Relaxed surfaces of N3SO2F (Cc)

Miller indices refer to the conventional cell with roughly a = 7.0 Å, b = 13.5 Å, c = 5.0 Å, beta = 121.4°. A slab's termination, or an adsorbate's site, needn't be the most stable one. Unless it was free, the lattice is the bulk crystal's, which may come from another functional.

A (010) slab (4 F, 12 N, 8 O and 4 S atoms), relaxed in r2SCAN+rVV10:
28
Lattice="4.9071 0 0 -1.3409 5.8692 0 0 0 24.907" pbc="T T F"
O 0.181 2.123 6.765
F 3.467 3.867 6.972
N 1.089 5.811 6.983
N 2.758 0.858 7.535
S -0.623 2.771 7.737
N 3.027 1.829 8.269
O -0.102 3.408 8.889
O 0.594 0.457 9.375
N 2.321 4.828 10.035
S -1.285 5.723 10.537
N 2.081 3.819 10.727
N 1.774 2.875 11.243
F 4.209 0.992 11.295
O -0.492 5.046 11.499
O 1.962 5.046 13.408
F 1.756 0.992 13.612
N 4.228 2.875 13.664
N -0.373 3.819 14.18
S 1.168 5.723 14.37
N -0.133 4.828 14.872
O 3.048 0.457 15.531
O 2.352 3.408 16.018
N 0.573 1.829 16.638
S 1.831 2.771 17.17
N 0.304 0.858 17.372
F 1.014 3.867 17.935
N 3.543 5.811 17.924
O 2.635 2.123 18.142

A (010) slab (4 F, 12 N, 8 O and 4 S atoms), relaxed in r2SCAN+rVV10:
28
Lattice="4.9071 0 0 -1.3409 5.8692 0 0 0 26.3795" pbc="T T F"
O 0.533 0.565 6.776
N 2.377 4.765 7.353
S -1.308 5.746 7.902
N 2.094 3.806 8.096
F 4.102 0.919 8.715
N 1.748 2.896 8.65
O -0.479 5.074 8.842
O 1.979 5.019 10.843
F 1.767 0.962 11.021
N 4.242 2.857 11.065
N -0.363 3.798 11.588
S 1.175 5.7 11.794
N -0.127 4.802 12.288
O 3.038 0.442 12.958
O 2.368 3.376 13.421
N 0.544 1.868 14.092
S 1.846 2.765 14.585
N 0.307 0.864 14.791
N 3.571 5.792 15.315
F 1.097 3.897 15.358
O 2.65 2.084 15.536
O 0.191 2.14 17.538
F 3.431 3.853 17.665
N 1.077 5.831 17.729
N 2.764 0.872 18.283
S -0.638 2.812 18.478
N 3.048 1.831 19.027
O -0.137 3.499 19.603

A (110) slab (4 F, 12 N, 8 O and 4 S atoms), relaxed in r2SCAN+rVV10 with the first 9 atoms held:
28
Lattice="4.9071 0 0 1.7831 7.2324 0 0 0 23.8605" pbc="T T F"
N 4.771 5.791 10.044
F 1.074 2.648 10.462
S 6.067 6.609 10.671
F 3.528 0.53 11.402
O 1.686 5.786 11.696
N 3.559 3.444 12.164
N 3.864 4.3 12.816
N 1.106 1.26 13.134
N 4.101 5.345 13.452
N 4.847 0.982 6.828
N 5.142 1.849 7.474
N 4.244 6.095 7.766
N 5.367 2.901 8.098
N 4.54 6.01 8.843
O 2.593 1.718 8.857
S 1.785 2.859 9.104
O 2.302 4.176 9.112
O 1.955 7.212 9.659
N 1.418 1.17 14.207
O 1.304 4.119 14.223
S 5.411 5.263 14.477
O 5.931 6.576 14.539
O 3.739 2.378 15.03
N 1.657 0.938 15.402
F 4.675 5.019 15.822
S 2.941 1.783 16.047
F 2.154 2.952 16.722
O 3.463 0.996 17.092

A (111) slab (8 F, 24 N, 16 O and 8 S atoms), relaxed in r2SCAN+rVV10 with the first 24 atoms held:
56
Lattice="7.449 0 0 3.1084 9.349 0 0 0 25.2886" pbc="T T F"
F 5.055 2.373 10.422
S 6.931 5.495 11.026
O 8.33 5.29 11.075
N 6.701 7.132 11.134
O 3.443 0.797 11.166
N 3.011 3.195 11.504
S 4.116 1.964 11.6
N 5.63 7.48 11.667
O 6.008 4.756 11.812
N 4.725 7.928 12.148
F 7.699 1.377 12.268
N 3.177 4.117 12.325
O 4.898 2.017 12.783
N 3.192 4.993 13.021
F 9.338 7.82 13.155
O 2.056 1.388 13.809
S 0.656 1.593 13.76
N 7.876 3.23 13.868
O 7.726 6.244 13.9
N 7.294 8.642 14.238
S 8.399 7.411 14.334
N 6.805 3.577 14.401
O 7.183 0.854 14.546
N 5.9 4.026 14.882
F 5.153 9.245 6.828
F 3.977 6.321 7.721
O 7.091 9.124 8.213
S 2.603 0.063 8.283
O 2.353 4.707 8.348
N 2.465 1.709 8.435
N 9.319 7.094 8.727
S 2.983 5.87 8.843
N 1.388 2.081 8.941
O 4.798 8.719 9.123
N 7.924 2.539 9.401
F 6.522 5.28 9.533
N 9.442 8.002 9.571
O 3.712 5.913 10.061
N 9.418 8.869 10.28
F 4.568 6.836 15.039
N 4.349 0.21 15.067
O 9.184 7.46 15.514
N 4.363 1.079 15.771
F 3.016 3.923 15.921
S 4.944 7.078 16.535
O 6.349 6.912 16.612
N 4.681 8.71 16.63
O 1.375 2.379 16.674
N 8.45 4.77 17.048
S 2.091 3.52 17.114
N 3.585 9.042 17.125
O 4.033 6.328 17.321
N 7 0.13 17.575
N 8.665 5.706 17.842
O 2.882 3.538 18.287
N 8.72 6.595 18.52

A (021) slab (6 F, 18 N, 12 O and 6 S atoms), relaxed in r2SCAN+rVV10 with the first 14 atoms held:
42
Lattice="6.8677 0 0 0.8857 7.8283 0 0 0 23.2369" pbc="T T F"
F 2.631 2.699 10.341
N 2.766 6.07 10.706
F 4.791 7.448 10.871
O 5.001 5.086 10.998
N 5.527 2.115 11.33
N 1.784 6.487 11.35
N 6.492 2.675 11.414
N 0.606 3.435 11.517
S 4.213 6.145 11.508
S 2.053 2.677 11.792
N 0.819 6.802 11.821
O 1.901 1.313 12.15
O 2.841 3.59 12.532
O 4.061 6.402 12.896
F 6.785 4.902 6.743
N 6.125 0.491 7.138
F 1.237 1.944 7.274
O 2.434 7.421 7.289
N 5.16 0.891 7.818
N 2.908 4.442 7.795
S 0.742 0.59 7.884
N 3.874 4.999 7.902
N 4.87 5.738 8.031
S 6.299 4.916 8.235
N 4.201 1.192 8.314
O 6.095 3.556 8.586
O 7.169 5.792 8.921
O 0.629 0.791 9.282
F 5.156 0.491 13.917
N 5.269 3.805 14.302
F 7.304 5.174 14.326
O 0.638 2.816 14.473
N 2.098 7.701 14.882
N 2.17 0.439 15.004
S 6.759 3.883 15.035
N 4.313 4.231 14.978
N 3.147 1.198 15.15
S 4.6 0.423 15.384
N 3.364 4.551 15.476
O 5.317 6.878 15.691
O 5.399 1.306 16.144
O 6.695 4.16 16.418

A (130) slab (6 F, 18 N, 12 O and 6 S atoms), relaxed in r2SCAN+rVV10 with the first 16 atoms held:
42
Lattice="4.9071 0 0 0.4422 11.0092 0 0 0 24.6861" pbc="T T F"
N 0.664 0.846 10.324
F 4.198 5.45 10.838
N 0.969 1.289 11.305
O 3.306 2.738 11.447
N 1.776 6.974 11.937
N 2.081 8.04 12.089
N 2.318 9.263 12.135
N 1.205 1.675 12.466
O 4.139 10.874 12.502
S 2.501 2.695 12.615
F 1.745 4.059 12.691
S 3.614 9.69 13.073
O 4.418 8.581 13.441
N 4.23 5.54 13.848
O 3.027 2.476 13.911
F 2.857 10.143 14.362
N 2.415 7.271 6.748
N 2.727 7.654 7.753
O 5.043 9.115 7.911
N 3.042 2.264 8.458
N 3.353 3.33 8.601
N 3.594 4.552 8.632
O 0.529 6.151 8.929
N 2.983 7.972 8.929
S 4.263 9.022 9.093
F 3.464 10.36 9.199
S 4.914 4.988 9.544
O 0.813 3.868 9.876
O 4.807 8.78 10.375
N 4.541 5.964 14.838
O 1.944 7.43 14.979
N 4.871 0.637 15.504
N 0.282 1.704 15.629
N 0.542 2.921 15.643
N 4.783 6.325 16
O 2.354 4.53 16.059
S 1.149 7.385 16.159
F 5.254 8.728 16.192
S 1.823 3.345 16.618
O 2.614 2.226 16.985
O 1.677 7.207 17.453
F 1.034 3.77 17.891

A (041) slab (8 F, 24 N, 16 O and 8 S atoms), relaxed in r2SCAN+rVV10 with the first 27 atoms held:
56
Lattice="6.8677 0 0 -1.6625 10.6791 0 0 0 25.0254" pbc="T T F"
O 0.627 1.795 10.438
N 3.944 6.155 10.4
O -0.647 4.626 10.643
N 4.926 6.839 10.75
S -0.495 6.032 10.757
O 2.453 8.568 10.807
N 0.218 9.593 10.858
F 3.905 0.159 11.47
S 1.665 9.398 11.64
N -0.764 9.773 11.603
O 0.293 6.648 11.758
F 2.631 3.24 11.992
N 5.139 9.914 12.152
N 5.527 2.361 12.731
N -0.376 2.862 12.996
O 1.513 9.18 13.034
O 1.901 1.332 13.239
N 0.606 3.545 13.345
S 2.053 2.739 13.353
O 5.001 5.275 13.403
N 2.766 6.3 13.453
F 4.791 7.545 14.066
S 4.213 6.104 14.235
N 1.784 6.48 14.199
O 2.841 3.355 14.354
F 3.517 10.626 14.588
N 0.819 6.62 14.748
F 4.296 9.807 6.747
N 0.407 8.967 7.529
N 1.367 9.461 7.825
O 3.629 7.903 8.023
S 3.797 9.305 8.146
O 1.583 1.258 8.19
N 2.351 10.124 8.206
N 6.181 2.226 8.282
F 1.318 3.502 8.906
S 0.779 2.042 9.05
N 5.205 2.381 9.041
O 4.635 9.922 9.103
F 0.069 6.524 9.38
N 4.241 2.504 9.598
N 2.982 5.65 10.131
N -0.429 9.795 15.336
O 4.065 5.881 15.625
N 0.537 10.279 15.63
O 2.761 8.7 15.798
N 3.19 0.252 16.011
O 0.658 2.032 15.994
S 2.964 10.095 15.956
N 5.24 2.92 16.076
F 0.33 4.311 16.595
S -0.152 2.837 16.834
N 4.283 3.179 16.833
O 3.788 10.655 16.958
N 3.34 3.379 17.401
O -0.255 2.666 18.233

A (100) slab (8 F, 24 N, 16 O and 8 S atoms), relaxed in r2SCAN+rVV10 with the first 18 atoms held:
56
Lattice="4.9071 0 0 0 13.2206 0 0 0 26.394" pbc="T T F"
N 4.771 4.2 11.683
N 2.318 9.02 11.683
O 1.965 5.653 11.922
O 4.418 7.567 11.922
S 1.16 4.693 12.589
S 3.614 8.527 12.589
N 3.559 1.195 12.669
N 1.106 12.026 12.669
O 1.686 3.526 13.192
O 4.139 9.695 13.192
N 3.864 1.713 13.612
N 1.411 11.508 13.612
F 0.404 5.452 13.725
F 2.857 7.769 13.725
N 4.101 2.41 14.618
N 1.647 10.81 14.618
O 1.294 0.957 14.857
O 3.748 12.264 14.857
N 4.832 1.17 6.804
N 2.378 12.05 6.804
N 0.23 1.686 7.752
N 2.684 11.534 7.752
N 0.465 2.377 8.757
N 2.918 10.843 8.757
O 2.582 0.958 8.943
O 0.128 12.263 8.943
S 1.798 1.915 9.644
S 4.252 11.306 9.644
N 4.233 5.439 9.749
N 1.779 7.782 9.749
O 2.341 3.104 10.178
O 4.795 10.116 10.178
N 4.531 4.908 10.689
N 2.078 8.313 10.689
F 1.09 1.173 10.801
F 3.543 12.047 10.801
S 0.498 1.917 15.536
S 2.952 11.303 15.536
N 2.921 5.436 15.641
N 0.467 7.785 15.641
O 1.026 3.09 16.116
O 3.48 10.13 16.116
N 3.218 4.909 16.585
N 0.764 8.311 16.585
F 4.648 1.163 16.661
F 2.195 12.058 16.661
N 3.443 4.202 17.579
N 0.989 9.019 17.579
O 0.641 5.629 17.826
O 3.095 7.592 17.826
S 4.737 4.686 18.514
S 2.283 8.534 18.514
O 0.332 3.526 19.138
O 2.785 9.694 19.138
F 3.967 5.482 19.613
F 1.514 7.738 19.613

A (13-1) slab (8 F, 24 N, 16 O and 8 S atoms), relaxed in r2SCAN+rVV10 with the first 22 atoms held:
56
Lattice="6.0204 0 0 -1.3708 9.7564 0 0 0 27.1752" pbc="T T F"
N -1.136 8.801 11.145
S -0.161 3.171 11.397
F 1.115 4.041 11.626
F 1.662 7.37 11.71
N -0.208 8.94 11.966
O -0.443 6.41 12.321
O 5.03 3.354 12.534
S 0.386 7.528 12.596
N 4.173 0.396 13.282
N 3.245 1.202 13.487
N 2.394 1.927 13.525
N 2.94 5.305 13.662
O 0.857 7.843 13.893
O 3.867 8.142 14.217
N 3.792 5.283 14.387
S 3.396 9.409 14.638
F 0.022 0.523 14.868
F 0.569 3.852 14.951
N 4.719 5.421 15.207
O 4.484 2.891 15.562
S 5.313 4.009 15.837
O 2.567 9.592 15.775
N 0.48 7.569 6.771
N -0.517 8.289 6.957
N 4.598 8.951 6.973
N 0.517 2.688 7.167
O 1.58 5.537 7.639
N 1.355 2.658 7.911
S 1.012 6.739 8.12
F 4.091 1.161 8.403
F 2.208 7.649 8.515
N 2.271 2.764 8.745
O 1.973 0.231 8.976
O 0.064 6.801 9.172
S 2.834 1.305 9.327
N 5.25 3.941 10.044
N 4.33 4.75 10.269
N 3.481 5.478 10.321
N 4.034 8.825 10.417
O 3.317 1.547 10.628
O 0.302 1.917 10.928
N 1.68 6.716 16.558
N 0.749 7.501 16.805
N 1.842 1.809 16.875
N -0.109 8.219 16.869
O -0.243 4.327 17.13
O 2.747 4.653 17.336
N 2.602 1.817 17.699
S 2.302 5.889 17.869
F 3.597 6.735 18.087
F 5.426 0.645 18.166
N 3.406 1.979 18.631
O 2.085 9.185 18.767
O 1.507 6.016 19.028
S 4.184 0.591 19.131
O 4.675 0.85 20.424

A (001) slab (6 F, 18 N, 12 O and 6 S atoms), relaxed in r2SCAN+rVV10 with the first 16 atoms held:
42
Lattice="6.8677 0 0 -3.4338 6.6103 0 0 0 26.3546" pbc="T T F"
F 3.019 5.452 10.994
O 4.449 0.957 11.167
N 0.995 4.2 11.592
N 0.013 4.897 11.913
N -0.952 5.415 12.142
S 2.441 4.693 12.23
O 3.23 3.526 12.366
F 0.86 1.158 13.09
O 2.289 5.653 13.264
N -1.165 2.41 13.689
N 4.72 1.713 14.01
N 3.756 1.195 14.239
S 0.282 1.917 14.327
O 1.07 3.085 14.463
F -1.3 5.452 15.187
O 0.13 0.957 15.361
F 0.221 5.554 6.703
N -1.653 4.133 7.419
N 4.243 4.85 7.729
O 0.69 3.597 7.984
S -0.186 4.704 7.962
N 3.287 5.392 7.953
F 5.151 1.135 8.886
O -0.334 5.636 9.02
N 3.157 2.423 9.497
N 2.165 1.749 9.835
N 1.193 1.245 10.073
S 4.607 1.912 10.135
O -1.452 3.068 10.239
N 3.536 4.226 15.796
N 2.557 4.901 16.168
S -1.873 4.691 16.441
N 1.596 5.408 16.436
O -1.097 3.511 16.54
F 3.378 1.227 17.277
O -2 5.65 17.472
N 1.351 2.431 17.97
N 0.393 1.694 18.273
N -0.556 1.14 18.488
S 2.834 1.955 18.558
O 3.594 3.144 18.669
O 2.732 0.982 19.579

A (11-1) slab (6 F, 18 N, 12 O and 6 S atoms), relaxed in r2SCAN+rVV10 with the first 16 atoms held:
42
Lattice="6.0204 0 0 -2.4637 7.0297 0 0 0 26.9942" pbc="T T F"
O 0.103 6.723 11.197
N 0.476 1.945 11.298
N 1.328 2.26 11.952
N 2.256 2.761 12.616
N 3.487 5.914 12.735
N -1.682 5.254 13.035
F 4.126 1.25 13.113
N -0.754 4.444 13.225
S 2.85 1.798 13.826
O 2.02 0.679 14.098
F 1.115 5.287 14.574
O 3.32 2.676 14.832
S -0.161 4.409 14.771
O 0.31 3.091 14.982
O -0.99 5.096 15.696
N 5.404 0.318 15.797
N 1.579 3.569 6.782
N 2.432 3.915 7.424
N 3.362 4.428 8.066
N 1.007 0.526 8.277
F -0.793 2.922 8.546
N -0.564 6.933 8.551
N 0.414 6.185 8.708
S 3.969 3.462 9.301
O 3.134 2.341 9.534
F 2.244 6.947 10.14
O 4.44 4.347 10.29
S 0.971 6.068 10.296
O 1.425 4.736 10.431
N 0.225 0.631 16.472
N 1.148 1.119 17.133
N 2.329 4.286 17.293
N 3.189 3.63 17.589
F 0.565 6.687 17.665
N 4.125 2.834 17.751
S 1.726 0.15 18.384
O -1.552 6.038 18.576
F 0.006 3.572 19.105
S 4.73 2.719 19.316
O 2.144 1.03 19.402
O 5.167 1.381 19.443
O 3.925 3.402 20.252

A (22-1) slab (8 F, 24 N, 16 O and 8 S atoms), relaxed in r2SCAN+rVV10 with the first 23 atoms held:
56
Lattice="7.449 0 0 0.8166 8.5334 0 0 0 27.13" pbc="T T F"
N 6.435 4.217 11.256
O 5.41 7.121 11.345
N 3.851 1.955 11.942
O 1.964 3.51 12.721
N 2.495 6.622 12.79
S 6.205 4.565 12.859
F 1.806 1.142 13.031
O 4.806 4.669 13.042
S 2.746 2.387 13.098
N 6.419 0.144 13.205
O 7.128 5.525 13.352
F 6.612 3.191 13.479
N 2.51 6.195 13.824
N 6.331 8.339 13.769
O 3.419 2.293 14.34
N 5.26 7.922 14.251
N 2.676 5.66 14.937
O 0.789 7.215 15.716
N 0.504 1.794 15.785
S 5.031 8.271 15.854
F 0.632 4.847 16.026
O 3.631 8.375 16.037
S 1.571 6.093 16.093
N 5.61 7.738 6.84
N 2.19 1.232 7.236
N 1.309 0.814 7.79
N 5.634 7.254 7.854
N 0.287 0.295 8.269
N 5.779 6.662 8.933
O 3.891 8.218 9.688
S 7.354 0.8 9.825
N 3.645 2.882 9.784
O 5.942 0.895 9.855
F 3.796 5.872 10.106
S 4.696 7.136 10.132
N 0.958 4.957 10.197
O 0.769 1.838 10.253
F 1.1 8.045 10.586
N 3.677 2.467 10.827
N 7.503 4.622 10.769
O 5.143 0.706 16.3
N 5.238 3.887 16.28
F 5.448 6.904 16.461
N 0.524 1.363 16.823
N 4.338 3.513 16.839
N 3.287 3.051 17.299
O 2.263 6.006 17.317
N 0.696 0.821 17.918
O 6.164 2.245 18.697
S 2.963 3.432 18.909
F 6.939 8.396 18.911
O 1.556 3.543 18.987
S 6.987 1.159 19.087
O 3.874 4.385 19.415
F 3.326 2.053 19.533
O 0.181 1.043 20.333

A (10-1) slab (10 F, 30 N, 20 O and 10 S atoms), relaxed in r2SCAN+rVV10 with the first 28 atoms held:
70
Lattice="6.0204 0 0 0 13.2206 0 0 0 26.2414" pbc="T T F"
F 0.569 7.769 11.135
F 3.579 12.062 11.135
N 5.404 1.195 11.584
N 2.394 5.415 11.584
S 5.313 8.527 11.619
S 2.303 11.304 11.619
N 0.235 1.713 12.091
N 3.245 4.897 12.091
O 4.484 7.567 12.255
O 5.784 9.695 12.266
O 2.774 10.136 12.266
O 1.474 12.264 12.255
N 1.163 2.41 12.546
N 4.173 4.2 12.546
F 3.033 1.158 13.526
F 0.022 5.452 13.526
S 1.757 1.917 14.011
S 4.767 4.693 14.011
N 1.847 7.805 13.976
N 4.857 12.026 13.976
N 2.699 8.323 14.483
N 5.709 11.508 14.483
O 0.927 0.957 14.647
O 3.938 5.653 14.647
O 2.227 3.085 14.658
O 5.238 3.526 14.658
N 3.626 9.02 14.938
N 0.616 10.81 14.938
N 0.527 1.096 6.771
N 3.538 5.514 6.771
N 1.367 1.664 7.256
N 4.377 4.946 7.256
N 2.279 2.388 7.688
N 5.289 4.223 7.688
F 4.143 1.157 8.688
F 1.133 5.454 8.688
S 2.876 1.916 9.192
S 5.886 4.694 9.192
N 2.885 7.828 9.217
N 5.895 12.003 9.217
N 3.765 8.332 9.698
N 0.755 11.499 9.698
O 2.035 0.951 9.795
O 3.333 3.1 9.808
O 0.323 3.511 9.808
O 5.045 5.659 9.795
N 4.73 8.994 10.11
N 1.719 10.837 10.11
F 5.496 7.821 15.964
F 2.486 12.01 15.964
N 4.252 1.195 16.429
N 1.242 5.415 16.429
S 4.199 8.548 16.453
S 1.189 11.283 16.453
N 5.12 1.7 16.933
N 2.11 4.91 16.933
O 3.369 7.566 17.038
O 0.359 12.264 17.038
O 4.626 9.737 17.08
O 1.616 10.094 17.08
N 0.049 2.369 17.359
N 3.059 4.241 17.359
F 1.928 1.181 18.375
F 4.938 5.429 18.375
S 0.636 1.918 18.873
S 3.646 4.692 18.873
O 5.838 0.949 19.491
O 1.082 3.114 19.476
O 4.092 3.496 19.476
O 2.828 5.662 19.491

A (20-1) slab (8 F, 24 N, 16 O and 8 S atoms), relaxed in r2SCAN+rVV10 with the first 28 atoms held:
56
Lattice="7.8783 0 0 -3.2145 7.1926 0 0 0 29.4967" pbc="T T F"
N 3.946 3.889 11.84
S -0.943 7.172 11.818
O 2.033 1.377 11.883
N -0.563 3.562 11.951
F -2.303 6.47 12.128
O 0.02 6.512 12.618
N 4.15 3.252 12.736
S 0.028 3.566 13.498
N 2.914 6.69 13.519
N 4.454 2.44 13.631
O 1.401 3.919 13.563
F -0.059 2.038 13.808
O -0.968 4.176 14.297
N 2.249 6.617 14.416
S 4.217 2.981 15.178
O 3.979 4.378 15.243
N -1.986 6.89 15.199
N 1.383 6.563 15.311
F 2.858 2.278 15.488
O 5.181 2.32 15.977
N -1.782 6.253 16.096
N 0.196 2.498 16.879
S 1.973 6.567 16.858
O 3.346 6.92 16.923
N -1.478 5.441 16.99
F 1.887 5.039 17.168
O 0.977 7.177 17.657
N -0.469 2.425 17.776
N 3.684 5.638 7.355
N 3.024 6.315 7.961
N 2.139 1.002 8.501
N 2.206 7.063 8.525
N 2.267 0.306 9.372
S 5.925 0.398 10.039
O 7.304 0.73 10.024
N 0.946 3.705 10.145
N -0.744 6.633 10.238
O 4.915 1.28 10.48
F 2.57 6.257 10.812
N 0.284 3.621 11.049
O 1.298 0.22 18.569
N 3.238 2.794 18.579
S -1.678 6.016 18.569
N 6.558 2.358 18.669
F 4.846 5.322 18.888
O -0.69 5.367 19.335
N 3.451 2.113 19.448
S -0.709 2.399 20.244
O 0.662 2.745 20.244
N 3.771 1.26 20.28
F 7.077 0.874 20.549
O 6.178 3.031 21.022
S 3.455 1.641 21.891
F 2.093 0.877 22.024
O 3.174 3.017 22.051
O 4.395 0.911 22.645
